Relaxed structures from a DFT study of gaseous Ru(allyl)Br(CO)2; name: (allyl)bromodicarbonylruthenium

They can include metastable forms and fragments. An ion may have rearranged or come apart. Learned potentials proposed many of the starting structures.

The neutral form of Ru(allyl)Br(CO)2 (1 Br, 5 C, 5 H, 2 O and 1 Ru atoms, singlet), relaxed in ωB97X-D3(BJ):
14
pbc="F F F"
Ru -0.354 0.235 0.612
C -1.004 0.097 -1.483
C 0.314 -0.381 -1.376
C 0.629 -1.386 -0.417
H -1.227 0.987 -2.074
H -1.848 -0.591 -1.336
H 1.129 0.21 -1.809
H 1.675 -1.654 -0.251
H -0.081 -2.212 -0.268
Br -2.358 1.515 1.243
C 0.086 -0.173 2.438
O 0.353 -0.441 3.511
C 0.945 1.486 0.613
O 1.741 2.311 0.598

The cation of Ru(allyl)Br(CO)2 (1 Br, 5 C, 5 H, 2 O and 1 Ru atoms, charge +1, doublet), relaxed in ωB97X-D3(BJ):
14
pbc="F F F"
Ru -0.59 0.323 0.519
C -0.714 -0.085 -1.642
C 0.561 -0.5 -1.196
C 0.635 -1.403 -0.115
H -0.81 0.737 -2.356
H -1.556 -0.792 -1.617
H 1.453 0.06 -1.499
H 1.604 -1.621 0.342
H -0.12 -2.197 -0.024
Br -2.513 1.632 0.771
C -0.042 -0.145 2.391
O 0.285 -0.417 3.432
C 0.559 1.753 0.508
O 1.247 2.652 0.488

The anion of Ru(allyl)Br(CO)2 (1 Br, 5 C, 5 H, 2 O and 1 Ru atoms, charge -1, doublet), relaxed in ωB97X-D3(BJ):
14
pbc="F F F"
Ru -0.247 0.469 0.67
C -0.816 0.442 -1.483
C 0.293 -0.424 -1.259
C 0.232 -1.494 -0.343
H -0.663 1.309 -2.134
H -1.834 0.039 -1.461
H 1.28 -0.116 -1.626
H 1.147 -2.046 -0.11
H -0.712 -2.023 -0.178
Br -2.683 -0.238 1.241
C 0.297 0.072 2.425
O 0.667 -0.213 3.482
C 1.081 1.736 0.462
O 1.956 2.488 0.311
